Relaxed structures from a DFT study of the aqueous cleavage of the Si-N bond of Si(NH2)2F-NHSiH3 (a cluster model of silicon nitride) by water (helped by H3PO4); 3 further explicit waters

They can include metastable forms and fragments. Learned potentials proposed many of the starting structures.

The reactants' complex (1 F, 19 H, 3 N, 8 O, 1 P and 2 Si atoms, singlet), relaxed in B3LYP-D4 in a continuum of water:
34
pbc="F F F"
N 1.133 1.977 -0.52
Si 2.141 0.544 -0.086
N 2.238 -0.349 -1.527
F 3.512 1.234 0.394
N 1.494 -0.324 1.192
Si 1.783 -0.289 2.912
O -1.887 0.958 1.085
O -1.202 1.038 -1.598
P -1.441 -0.206 -2.412
O -1.157 0.248 -3.934
O -0.336 -1.312 -2.087
O -2.772 -0.885 -2.307
O -0.171 2.956 1.753
O -3.006 -2.678 -0.296
O -1.109 -1.711 1.404
H 0.792 2.477 0.341
H 1.609 2.664 -1.119
H 2.481 0.148 -2.388
H 2.742 -1.237 -1.497
H 0.663 -0.891 0.966
H 3.009 0.501 3.16
H 0.642 0.327 3.633
H 1.958 -1.673 3.416
H -1.609 0.044 1.321
H -1.714 1.006 0.116
H 0.256 1.666 -1.024
H -1.312 -0.453 -4.589
H 0.584 -0.957 -1.932
H 0.244 2.836 2.62
H -0.813 2.203 1.657
H -2.797 -3.55 -0.664
H -2.937 -2.051 -1.064
H -1.78 -2.13 0.806
H -1.237 -2.13 2.268

The products' complex (1 F, 19 H, 3 N, 8 O, 1 P and 2 Si atoms, singlet), relaxed in B3LYP-D4 in a continuum of water:
34
pbc="F F F"
N 2.748 2.27 -0.195
Si 0.894 1.725 -0.44
N -0.963 1.274 -0.553
F 0.632 2.251 1.092
N 0.898 -0.785 2.374
Si 0.545 0.335 3.679
O 1.422 0.189 -0.615
O -0.133 -1.861 -1.208
P -1.054 -2.481 -0.175
O -0.255 -3.675 0.568
O -2.384 -2.958 -0.672
O -1.285 -1.489 1.038
O -3.804 -1.252 -2.318
O 0.658 2.789 -1.68
O -1.27 -0.237 -3.057
H 3.329 2.076 -1.018
H 2.857 3.268 0.018
H -1.566 2.083 -0.381
H -1.198 0.91 -1.493
H -0.438 -1.232 1.572
H -0.689 1.089 3.364
H 0.319 -0.494 4.887
H 1.646 1.295 3.937
H 3.177 1.76 0.584
H 1.359 -1.645 2.68
H 1.434 -0.418 1.582
H 0.117 -4.332 -0.044
H -1.237 0.546 0.119
H -3.042 -0.812 -2.746
H -3.363 -1.883 -1.703
H 1.393 3.328 -2.006
H 0.809 -0.574 -0.82
H -0.804 -0.915 -2.504
H -0.749 -0.145 -3.868

An intermediate (1 F, 19 H, 3 N, 8 O, 1 P and 2 Si atoms, singlet), relaxed in B3LYP-D4 in a continuum of water:
34
pbc="F F F"
N -1.059 -0.409 1.672
Si -0.068 0.874 0.622
N 1.054 2.075 -0.406
F 0.658 1.44 2.055
N 1.396 -0.441 0.496
Si 2.782 -0.345 1.638
O 1.917 -0.076 -2.362
O -0.7 0.296 -0.87
P -1.358 -0.916 -1.621
O -1.693 -2.006 -0.621
O -0.491 -1.318 -2.784
O -2.708 -0.293 -2.214
O -3.714 1.283 -0.313
O 0.428 -3.214 0.517
O -1.338 2.042 0.726
H -1.451 -1.147 1.059
H -0.52 -0.873 2.409
H 0.474 2.819 -0.803
H 1.783 2.538 0.146
H 1.022 -1.412 0.545
H 2.293 -0.639 2.998
H 3.397 0.992 1.528
H 3.752 -1.382 1.214
H 1.513 1.606 -1.2
H 2.641 -0.542 -2.805
H -0.374 -2.886 0.032
H -2.871 1.628 0.088
H -1.848 0.048 2.135
H -4.183 2.064 -0.643
H 1.748 -0.395 -0.482
H -3.174 0.289 -1.542
H 1.088 -0.563 -2.61
H 0.939 -3.706 -0.143
H -1.334 2.568 1.538

An intermediate (1 F, 19 H, 3 N, 8 O, 1 P and 2 Si atoms, singlet), relaxed in B3LYP-D4 in a continuum of water:
34
pbc="F F F"
N -1.772 -0.418 1.454
Si -0.16 0.01 0.997
N 0.035 1.76 0.333
F 0.145 0.688 2.551
N 1.294 -0.931 1.097
Si 2.206 -1.206 2.553
O 1.631 -3.259 -0.9
O -0.492 -0.527 -0.676
P -0.179 -0.497 -2.182
O 0.136 -1.84 -2.744
O 0.96 0.571 -2.434
O -1.428 0.123 -2.914
O -3.634 1.536 0.616
O 3.051 0.244 -0.896
O -2.196 2.206 -1.538
H -1.954 -0.527 2.45
H -2.994 0.853 0.959
H -0.701 2.022 -0.35
H 0.023 2.455 1.085
H 1.363 -1.699 0.416
H 1.392 -1.701 3.693
H 2.924 0.016 2.99
H 3.216 -2.247 2.229
H 0.93 1.877 -0.158
H 1.095 -4 -0.583
H 1.81 0.449 -1.9
H -4.46 1.052 0.46
H -2.222 -1.163 0.926
H -2.849 2.004 -0.811
H 2.574 -0.091 -0.1
H -1.787 0.949 -2.455
H 1.079 -2.825 -1.592
H 3.446 1.087 -0.623
H -2.484 3.031 -1.955

An intermediate (1 F, 19 H, 3 N, 8 O, 1 P and 2 Si atoms, singlet), relaxed in B3LYP-D4 in a continuum of water:
34
pbc="F F F"
N -1.816 1.558 0.182
Si -0.005 1.391 -0.479
N 1.726 1.353 -1.335
F -0.219 2.875 -1.146
N 0.673 1.181 1.077
Si 0.038 1.199 2.696
O 2.38 -1.477 -1.21
O -0.454 0.131 -1.457
P -1.161 -1.306 -1.428
O -1.686 -1.454 0.07
O -0.106 -2.336 -1.722
O -2.36 -1.235 -2.328
O -0.077 -2.534 1.829
O -3.531 1.222 -2.146
O 2.492 -1.728 1.494
H -2.463 1.612 -0.631
H -2.126 0.735 0.712
H 1.641 1.572 -2.333
H 2.4 2.022 -0.949
H -0.355 -2.288 2.724
H -0.482 2.541 3.064
H 1.145 0.83 3.606
H -1.084 0.241 2.854
H 2.144 0.404 -1.284
H 3.02 -1.948 -1.764
H -3.258 1.74 -2.917
H -1.031 -1.848 0.732
H -1.995 2.39 0.754
H 0.869 -2.239 1.755
H 1.678 1.007 1.082
H 1.483 -1.844 -1.447
H 3.12 -2.428 1.729
H -3.137 0.323 -2.288
H 2.537 -1.661 0.506

An intermediate (1 F, 19 H, 3 N, 8 O, 1 P and 2 Si atoms, singlet), relaxed in B3LYP-D4 in a continuum of water:
34
pbc="F F F"
N -1.604 -0.466 1.545
Si -0.386 0.662 0.573
N 0.664 1.95 -0.43
F -0.422 1.793 1.835
N 1.064 -0.19 1.205
Si 1.838 0.195 2.708
O 3.141 -0.37 -0.71
O -0.638 -0.322 -0.802
P -0.111 -1.026 -2.101
O 1.223 -0.234 -2.519
O -1.107 -0.773 -3.205
O 0.221 -2.46 -1.776
O -0.597 -3.115 0.737
O -2.52 1.4 -2.546
O -1.944 1.6 -0.048
H -1.54 -0.329 2.557
H -2.583 -0.315 1.286
H 0.147 2.803 -0.662
H 1.495 2.245 0.091
H 0.998 -1.2 1.057
H 0.954 0.118 3.904
H 2.407 1.564 2.65
H 2.949 -0.771 2.915
H 0.997 1.554 -1.317
H 2.007 -0.38 -1.91
H -3.461 1.229 -2.7
H -0.314 -2.926 -0.196
H -1.383 -1.46 1.349
H -1.185 -3.881 0.673
H 2.476 -0.273 0.026
H 3.549 -1.238 -0.57
H -2.198 1.541 -1.041
H -2.039 0.576 -2.852
H -2.1 2.499 0.28

An intermediate (1 F, 19 H, 3 N, 8 O, 1 P and 2 Si atoms, singlet), relaxed in B3LYP-D4 in a continuum of water:
34
pbc="F F F"
N -1.588 -0.491 1.629
Si -0.458 0.726 0.611
N 0.65 1.991 -0.399
F -0.375 1.81 1.938
N 1.036 -0.151 1.195
Si 1.83 0.219 2.687
O 3.038 -0.29 -0.753
O -0.635 -0.362 -0.765
P -0.14 -1.042 -2.045
O 1.164 -0.295 -2.544
O -1.197 -0.721 -3.166
O 0.057 -2.512 -1.887
O -0.576 -3.167 0.747
O -2.371 1.517 -2.599
O -1.887 1.556 0.016
H -1.487 -0.362 2.639
H -2.58 -0.361 1.411
H 0.161 2.877 -0.551
H 1.527 2.212 0.08
H 0.952 -1.16 1.054
H 0.976 0.138 3.905
H 2.424 1.579 2.637
H 2.937 -0.759 2.873
H 0.908 1.636 -1.326
H 1.96 -0.36 -1.913
H -3.331 1.494 -2.733
H -0.372 -3.008 -0.205
H -1.352 -1.474 1.416
H -1.112 -3.974 0.759
H 2.388 -0.212 0.007
H 3.488 -1.138 -0.62
H -2.238 1.572 -1.607
H -1.69 0.16 -3.009
H -2.106 2.352 0.519

An intermediate (1 F, 19 H, 3 N, 8 O, 1 P and 2 Si atoms, singlet), relaxed in B3LYP-D4 in a continuum of water:
34
pbc="F F F"
N 0.673 -1.894 0.034
Si 1.632 -0.332 0.382
N 0.396 -0.073 1.893
F 2.622 -0.709 -0.947
N 2.966 -0.397 1.456
Si 4.624 -0.7 1.037
O -1.079 2.498 0.384
O -1.843 -1.311 -0.97
P -2.863 -0.592 -0.126
O -2.345 0.154 1.076
O -3.929 -1.706 0.322
O -3.763 0.368 -1.026
O 1.038 0.997 -0.397
O -2.261 2.246 -2.173
O -0.422 0.335 -2.7
H 1.138 -2.47 -0.676
H 0.548 -2.493 0.859
H 0.489 -0.797 2.614
H -0.608 -0.055 1.615
H 2.807 -0.223 2.447
H 5.177 0.307 0.097
H 5.398 -0.628 2.303
H 4.828 -2.044 0.441
H -1.456 2.665 -0.504
H -1.626 1.746 0.715
H -0.297 -1.689 -0.329
H 0.574 0.819 2.366
H -4.583 -1.396 0.972
H 0.309 1.559 -0.021
H 0.231 0.622 -2.025
H -3.258 1.117 -1.463
H -2.592 2.765 -2.922
H -0.96 -0.324 -2.202
H -1.563 1.634 -2.532

An intermediate (1 F, 19 H, 3 N, 8 O, 1 P and 2 Si atoms, singlet), relaxed in B3LYP-D4 in a continuum of water:
34
pbc="F F F"
N -3.045 1.092 -0.666
Si -1.09 1.197 -0.789
N -1.079 1.898 1.04
F -1.183 0.363 -2.263
N 0.735 1.213 -0.812
Si 1.62 0.836 -2.267
O -1.167 -0.501 0.015
O -0.039 -0.532 2.322
P 1.44 -0.844 2.269
O 2.109 0.227 3.274
O 1.887 -2.23 2.626
O 2.004 -0.503 0.826
O 1.07 -4.015 0.737
O -1.357 2.771 -1.434
O -0.23 -2.6 -1.191
H -3.482 2.016 -0.595
H -3.418 0.66 -1.517
H -2.002 2.136 1.416
H -0.539 2.768 1.067
H 1.112 2.066 -0.389
H 1.191 1.602 -3.466
H 3.049 1.162 -2.017
H 1.522 -0.609 -2.577
H -3.387 0.526 0.116
H 0.254 -3.119 -0.494
H 1.466 0.165 0.26
H 3.062 0.091 3.411
H -0.644 1.252 1.719
H 1.37 -3.401 1.458
H 0.47 -4.64 1.171
H -0.576 3.177 -1.831
H -0.764 -0.588 0.941
H -0.805 -1.284 -0.52
H 0.447 -2.352 -1.84

An intermediate (1 F, 19 H, 3 N, 8 O, 1 P and 2 Si atoms, singlet), relaxed in B3LYP-D4 in a continuum of water:
34
pbc="F F F"
N -2.538 1.641 -1.309
Si -0.717 1.012 -0.943
N -0.898 1.702 0.851
F -0.598 0.431 -2.539
N 1.099 0.349 -0.576
Si 2.179 0.058 -1.985
O -1.402 -0.479 -0.374
O 1.11 -2.165 0.899
P 0.433 -1.971 2.235
O 0.23 -3.386 2.98
O 1.134 -1.098 3.235
O -1.059 -1.471 1.99
O 1.627 1.38 2.237
O -0.078 2.559 -1.357
O -0.379 -2.908 -1.254
H -3.235 1.258 -0.663
H -2.625 2.662 -1.287
H -1.625 1.221 1.389
H -1.138 2.697 0.843
H 1.564 1.001 0.068
H 3.544 -0.137 -1.442
H 1.732 -1.17 -2.667
H 2.159 1.234 -2.874
H -2.825 1.345 -2.247
H 0.219 -2.723 -0.485
H 1.056 -0.543 -0.039
H -0.207 -4.058 2.429
H -0.025 1.625 1.41
H 1.492 0.494 2.666
H 1.779 2.002 2.962
H 0.162 2.648 -2.289
H -1.212 -1.066 1.068
H -1.154 -1.272 -0.898
H 0.196 -2.872 -2.032
